Relaxed surfaces of NiCu6Al8 (Pm-3m)

Miller indices refer to the conventional cell with roughly a = 5.8 Å. A slab's termination, or an adsorbate's site, needn't be the most stable one. Unless it was free, the lattice is the bulk crystal's, which may come from another functional.

A (110) slab (24 Al, 18 Cu and 3 Ni atoms), relaxed in r2SCAN with the first 23 atoms held:
45
Lattice="5.8427 0 0 0 8.2629 0 0 0 24.4901" pbc="T T F"
Al 1.421 0 5.771
Al 4.422 0 5.771
Cu 2.921 2.05 5.805
Cu 0 2.084 5.84
Al 1.496 4.131 5.792
Al 4.347 4.131 5.792
Cu 0 6.179 5.84
Cu 2.921 6.213 5.805
Cu 2.921 0 7.912
Al 1.477 2.083 7.873
Al 4.366 2.083 7.873
Cu 0 4.131 7.888
Al 1.477 6.18 7.873
Al 4.366 6.18 7.873
Ni 0 0 7.98
Al 1.476 0 9.994
Al 4.367 0 9.994
Cu 0 2.066 9.973
Cu 2.921 2.066 9.973
Al 1.476 4.131 9.951
Al 4.367 4.131 9.951
Cu 0 6.197 9.973
Cu 2.921 6.197 9.973
Cu 0 0 12.044
Al 1.478 2.057 12.037
Al 4.365 2.057 12.037
Al 1.478 6.206 12.037
Al 4.365 6.206 12.037
Ni 0 4.131 12.082
Cu 2.921 4.131 12.12
Al 1.512 0 14.084
Al 4.33 0 14.084
Cu 0 2.053 14.056
Cu 2.921 2.086 14.108
Cu 0 6.21 14.056
Cu 2.921 6.177 14.108
Al 1.477 4.131 14.267
Al 4.366 4.131 14.267
Ni 0 0 15.934
Cu 2.921 0 16.226
Al 1.414 2.036 16.259
Al 4.429 2.036 16.259
Cu 0 4.131 16.277
Al 1.414 6.227 16.259
Al 4.429 6.227 16.259

A (110) slab (24 Al, 18 Cu and 3 Ni atoms), relaxed in r2SCAN with the first 22 atoms held:
45
Lattice="5.8427 0 0 0 8.2629 0 0 0 24.4901" pbc="T T F"
Al 1.415 2.041 5.736
Al 4.427 2.041 5.736
Cu 0 4.131 5.75
Al 1.415 6.222 5.736
Al 4.427 6.222 5.736
Cu 2.921 0 5.771
Ni 0 0 6.055
Al 1.485 4.131 7.757
Al 4.357 4.131 7.757
Al 1.509 0 7.906
Al 4.334 0 7.906
Cu 0 2.059 7.932
Cu 2.921 2.081 7.885
Cu 0 6.204 7.932
Cu 2.921 6.182 7.885
Cu 0 0 9.951
Al 1.476 2.044 9.951
Al 4.367 2.044 9.951
Ni 0 4.131 9.951
Cu 2.921 4.131 9.951
Al 1.476 6.219 9.951
Al 4.367 6.219 9.951
Al 1.488 0 11.985
Al 4.354 0 11.985
Cu 0 2.056 12.032
Cu 2.921 2.068 12.033
Cu 0 6.207 12.032
Cu 2.921 6.195 12.033
Al 1.472 4.131 12.054
Al 4.37 4.131 12.054
Ni 0 0 14.002
Cu 2.921 0 14.08
Al 1.476 2.08 14.126
Al 4.367 2.08 14.126
Cu 0 4.131 14.115
Al 1.476 6.182 14.126
Al 4.367 6.182 14.126
Al 1.419 0 16.221
Al 4.424 0 16.221
Cu 2.921 2.048 16.194
Cu 0 2.085 16.161
Al 1.498 4.131 16.206
Al 4.345 4.131 16.206
Cu 0 6.178 16.161
Cu 2.921 6.215 16.194

A (110) slab with H added as an adsorbate (48 Al, 36 Cu, 1 H and 6 Ni atoms), relaxed in r2SCAN with the first 46 atoms held:
91
Lattice="5.8427 8.2629 0 -5.8427 8.2629 0 0 0 24.4901" pbc="T T F"
Cu 0 2.084 5.84
Al -1.496 4.131 5.792
Al 1.496 4.131 5.792
Cu -2.921 6.213 5.805
Cu 0 6.179 5.84
Cu 2.921 6.213 5.805
Al -4.422 8.263 5.771
Al -1.421 8.263 5.771
Al 1.421 8.263 5.771
Al 4.422 8.263 5.771
Cu -2.921 10.312 5.805
Cu 0 10.346 5.84
Cu 2.921 10.312 5.805
Al -1.496 12.394 5.792
Al 1.496 12.394 5.792
Cu 0 14.442 5.84
Cu 0 4.131 7.888
Al -4.366 6.18 7.873
Al -1.477 6.18 7.873
Al 1.477 6.18 7.873
Al 4.366 6.18 7.873
Cu -2.921 8.263 7.912
Cu 2.921 8.263 7.912
Al -4.366 10.346 7.873
Al -1.477 10.346 7.873
Al 1.477 10.346 7.873
Al 4.366 10.346 7.873
Cu 0 12.394 7.888
Ni 0 0 7.98
Ni 0 8.263 7.98
Cu 0 2.066 9.973
Al -1.476 4.131 9.951
Al 1.476 4.131 9.951
Cu -2.921 6.197 9.973
Cu 0 6.197 9.973
Cu 2.921 6.197 9.973
Al -4.367 8.263 9.994
Al -1.476 8.263 9.994
Al 1.476 8.263 9.994
Al 4.367 8.263 9.994
Cu -2.921 10.329 9.973
Cu 0 10.329 9.973
Cu 2.921 10.329 9.973
Al -1.476 12.394 9.951
Al 1.476 12.394 9.951
Cu 0 14.46 9.973
Al -4.367 6.21 12.03
Al 4.358 6.21 12.048
Cu 0.007 8.281 12.046
Cu 5.834 8.264 12.046
Al -4.361 10.317 12.032
Al -1.478 10.319 12.035
Al 4.349 10.313 12.026
Ni -0.011 4.124 12.076
Cu -2.907 4.151 12.122
Al -1.454 6.212 12.056
Al 1.468 6.21 12.051
Al 1.484 10.338 12.054
Cu -2.915 12.4 12.102
Ni -0.006 12.4 12.083
Cu -0.022 2.019 14.02
Cu -2.932 6.169 14.091
Al 4.327 8.246 14.088
Al -4.327 8.26 14.081
Al -1.516 8.254 14.086
Al 1.511 8.301 14.091
Cu -2.909 10.348 14.117
Cu -0.025 10.319 14.074
Cu 0.014 14.47 14.063
Al 1.453 4.102 14.204
Cu 0.047 6.194 14.157
Cu 2.878 6.173 14.152
Cu 2.962 10.36 14.15
Al -1.448 4.143 14.302
Al -1.482 12.411 14.278
Al 1.474 12.388 14.281
Ni 0 0.003 15.924
Ni -0.014 8.282 15.939
Al 1.39 2.009 16.214
Cu -2.941 8.294 16.235
Cu 2.959 8.327 16.236
Al -1.363 2.072 16.28
Cu 0.046 4.201 16.344
Al -1.483 6.276 16.256
Al 1.444 6.35 16.319
Al -1.422 10.311 16.282
Al 1.403 10.312 16.276
Cu -0.006 12.409 16.288
Al -1.402 14.518 16.271
Al 1.416 14.501 16.269
H 1.199 4.925 17.276

A (110) slab with H added as an adsorbate (48 Al, 36 Cu, 1 H and 6 Ni atoms), relaxed in r2SCAN with the first 46 atoms held:
91
Lattice="5.8427 8.2629 0 -5.8427 8.2629 0 0 0 24.4901" pbc="T T F"
Cu 0 2.084 5.84
Al -1.496 4.131 5.792
Al 1.496 4.131 5.792
Cu -2.921 6.213 5.805
Cu 0 6.179 5.84
Cu 2.921 6.213 5.805
Al -4.422 8.263 5.771
Al -1.421 8.263 5.771
Al 1.421 8.263 5.771
Al 4.422 8.263 5.771
Cu -2.921 10.312 5.805
Cu 0 10.346 5.84
Cu 2.921 10.312 5.805
Al -1.496 12.394 5.792
Al 1.496 12.394 5.792
Cu 0 14.442 5.84
Cu 0 4.131 7.888
Al -4.366 6.18 7.873
Al -1.477 6.18 7.873
Al 1.477 6.18 7.873
Al 4.366 6.18 7.873
Cu -2.921 8.263 7.912
Cu 2.921 8.263 7.912
Al -4.366 10.346 7.873
Al -1.477 10.346 7.873
Al 1.477 10.346 7.873
Al 4.366 10.346 7.873
Cu 0 12.394 7.888
Ni 0 0 7.98
Ni 0 8.263 7.98
Cu 0 2.066 9.973
Al -1.476 4.131 9.951
Al 1.476 4.131 9.951
Cu -2.921 6.197 9.973
Cu 0 6.197 9.973
Cu 2.921 6.197 9.973
Al -4.367 8.263 9.994
Al -1.476 8.263 9.994
Al 1.476 8.263 9.994
Al 4.367 8.263 9.994
Cu -2.921 10.329 9.973
Cu 0 10.329 9.973
Cu 2.921 10.329 9.973
Al -1.476 12.394 9.951
Al 1.476 12.394 9.951
Cu 0 14.46 9.973
Al -4.363 6.201 12.044
Al -1.471 6.216 12.044
Al 1.475 6.214 12.042
Al 4.358 6.212 12.048
Al -4.368 10.312 12.042
Al -1.485 10.314 12.048
Al 1.48 10.325 12.044
Al 4.371 10.31 12.044
Cu -2.913 4.131 12.109
Ni -0.014 4.131 12.051
Cu -0.002 8.275 12.052
Cu -2.904 12.394 12.076
Ni -0.007 12.394 12.082
Cu -0.002 16.514 12.052
Cu 0.013 2.058 14.101
Al 1.45 4.131 14.143
Cu -2.907 6.17 14.118
Cu 0.013 6.205 14.101
Al -4.332 8.246 14.095
Al -1.508 8.265 14.11
Al 1.51 8.28 14.095
Al 4.335 8.261 14.11
Cu -0.005 10.323 14.07
Cu 2.936 10.356 14.118
Cu -0.005 14.466 14.07
Cu 2.9 6.174 14.151
Cu -2.942 10.351 14.151
Al -1.466 4.131 14.276
Al -1.491 12.394 14.282
Al 1.476 12.394 14.276
Ni -5.833 8.262 15.957
Ni 0.009 8.263 15.957
Al 1.412 2.022 16.279
Cu -0.004 4.131 16.302
Al -1.432 6.244 16.278
Al 1.412 6.241 16.279
Cu -2.929 8.275 16.25
Cu 2.914 8.251 16.25
Al -1.405 10.297 16.284
Al 1.422 10.301 16.274
Al 4.41 10.282 16.278
Cu 0.002 12.394 16.286
Al -1.405 14.491 16.284
Al 1.422 14.488 16.274
H 1.423 4.131 16.965

A (110) slab with S added as an adsorbate (48 Al, 36 Cu, 6 Ni and 1 S atoms), relaxed in r2SCAN with the first 44 atoms held:
91
Lattice="5.8427 8.2629 0 -5.8427 8.2629 0 0 0 24.4901" pbc="T T F"
Al -1.415 2.041 5.736
Al 1.415 2.041 5.736
Cu 0 4.131 5.75
Al -1.415 6.222 5.736
Al 1.415 6.222 5.736
Al -1.415 10.304 5.736
Al 1.415 10.304 5.736
Cu 0 12.394 5.75
Al -1.415 14.485 5.736
Al 1.415 14.485 5.736
Cu -2.921 8.263 5.771
Cu 2.921 8.263 5.771
Ni 0 0 6.055
Ni 0 8.263 6.055
Al -1.485 4.131 7.757
Al 1.485 4.131 7.757
Al -1.485 12.394 7.757
Al 1.485 12.394 7.757
Cu 0 2.059 7.932
Cu -2.921 6.182 7.885
Cu 0 6.204 7.932
Cu 2.921 6.182 7.885
Al -4.334 8.263 7.906
Al -1.509 8.263 7.906
Al 1.509 8.263 7.906
Al 4.334 8.263 7.906
Cu -2.921 10.344 7.885
Cu 0 10.322 7.932
Cu 2.921 10.344 7.885
Cu 0 14.467 7.932
Cu 0 0 9.951
Cu -2.921 4.131 9.951
Ni 0 4.131 9.951
Cu 2.921 4.131 9.951
Al -4.367 6.219 9.951
Al -1.476 6.219 9.951
Al 1.476 6.219 9.951
Al 4.367 6.219 9.951
Cu 0 8.263 9.951
Al -4.367 10.307 9.951
Al -1.476 10.307 9.951
Al 1.476 10.307 9.951
Al 4.367 10.307 9.951
Ni 0 12.394 9.951
Al -4.345 8.258 11.965
Al -1.498 8.267 11.965
Al 1.498 8.267 11.965
Al 4.345 8.258 11.965
Cu 0 10.315 12.037
Al -1.483 12.394 12.044
Al 1.483 12.394 12.044
Cu 0 14.474 12.037
Cu 0 2.056 12.081
Al -1.461 4.131 12.065
Al 1.461 4.131 12.065
Cu -2.901 6.191 12.053
Cu 0 6.207 12.081
Cu 2.901 6.191 12.053
Cu -2.942 10.335 12.053
Cu 2.942 10.335 12.053
Ni 0 8.281 13.931
Ni 0 16.507 13.931
Cu -2.921 8.263 14.089
Cu 2.921 8.263 14.089
Al -1.457 10.34 14.113
Al 1.457 10.34 14.113
Cu 0 12.394 14.097
Al -1.457 14.448 14.113
Al 1.457 14.448 14.113
Al -1.458 2.062 14.201
Al 1.458 2.062 14.201
Cu 0 4.131 14.173
Al -1.458 6.201 14.201
Al 1.458 6.201 14.201
Al -1.686 4.131 16.136
Al 1.686 4.131 16.136
Cu -3.046 6.25 16.178
Cu 3.046 6.25 16.178
Al -1.396 8.211 16.241
Al 1.396 8.211 16.241
Al -4.447 8.315 16.241
Al 4.447 8.315 16.241
Cu -2.797 10.276 16.178
Cu 0 10.305 16.176
Cu 2.797 10.276 16.178
Cu 0 14.484 16.176
Cu 0 2.131 16.323
Cu 0 6.132 16.323
Al -1.41 12.394 16.277
Al 1.41 12.394 16.277
S 0 4.131 17.741

A (110) slab with S added as an adsorbate (48 Al, 36 Cu, 6 Ni and 1 S atoms), relaxed in r2SCAN with the first 46 atoms held:
91
Lattice="5.8427 8.2629 0 -5.8427 8.2629 0 0 0 24.4901" pbc="T T F"
Cu 0 2.084 5.84
Al -1.496 4.131 5.792
Al 1.496 4.131 5.792
Cu -2.921 6.213 5.805
Cu 0 6.179 5.84
Cu 2.921 6.213 5.805
Al -4.422 8.263 5.771
Al -1.421 8.263 5.771
Al 1.421 8.263 5.771
Al 4.422 8.263 5.771
Cu -2.921 10.312 5.805
Cu 0 10.346 5.84
Cu 2.921 10.312 5.805
Al -1.496 12.394 5.792
Al 1.496 12.394 5.792
Cu 0 14.442 5.84
Cu 0 4.131 7.888
Al -4.366 6.18 7.873
Al -1.477 6.18 7.873
Al 1.477 6.18 7.873
Al 4.366 6.18 7.873
Cu -2.921 8.263 7.912
Cu 2.921 8.263 7.912
Al -4.366 10.346 7.873
Al -1.477 10.346 7.873
Al 1.477 10.346 7.873
Al 4.366 10.346 7.873
Cu 0 12.394 7.888
Ni 0 0 7.98
Ni 0 8.263 7.98
Cu 0 2.066 9.973
Al -1.476 4.131 9.951
Al 1.476 4.131 9.951
Cu -2.921 6.197 9.973
Cu 0 6.197 9.973
Cu 2.921 6.197 9.973
Al -4.367 8.263 9.994
Al -1.476 8.263 9.994
Al 1.476 8.263 9.994
Al 4.367 8.263 9.994
Cu -2.921 10.329 9.973
Cu 0 10.329 9.973
Cu 2.921 10.329 9.973
Al -1.476 12.394 9.951
Al 1.476 12.394 9.951
Cu 0 14.46 9.973
Ni -0.013 4.131 12.046
Al -4.369 6.208 12.023
Cu -0.005 8.268 12.035
Cu 5.838 8.258 12.035
Al 1.474 10.318 12.023
Cu -2.922 4.131 12.082
Al -1.461 6.216 12.061
Al 1.473 6.203 12.06
Al 4.354 6.221 12.056
Al -4.37 10.323 12.06
Al -1.488 10.304 12.056
Al 4.382 10.309 12.061
Cu -2.884 12.394 12.061
Ni -0.019 12.394 12.075
Cu 0.023 10.309 14.048
Cu 0.023 14.479 14.048
Al 1.476 4.131 14.123
Cu -2.951 6.186 14.081
Al -4.328 8.259 14.064
Al -1.483 8.251 14.12
Al 1.515 8.266 14.064
Al 4.359 8.275 14.12
Cu 2.892 10.34 14.081
Cu 0.043 2.1 14.186
Al -1.523 4.131 14.211
Cu 0.043 6.162 14.186
Cu 2.915 6.183 14.187
Cu -2.927 10.343 14.187
Al -1.478 12.394 14.302
Al 1.468 12.394 14.265
Ni 0.072 8.19 15.968
Ni -5.771 8.336 15.968
Cu -0.216 4.131 16.19
Al -1.509 6.29 16.249
Cu 2.878 8.184 16.223
Cu -2.964 8.342 16.223
Al 4.334 10.236 16.249
Al -4.407 6.257 16.263
Al -1.318 10.261 16.265
Al 1.436 10.269 16.263
Cu 0.038 12.394 16.28
Al -1.318 14.528 16.265
Al 1.487 2.138 16.364
Al 1.487 6.125 16.364
S 1.546 4.131 17.626
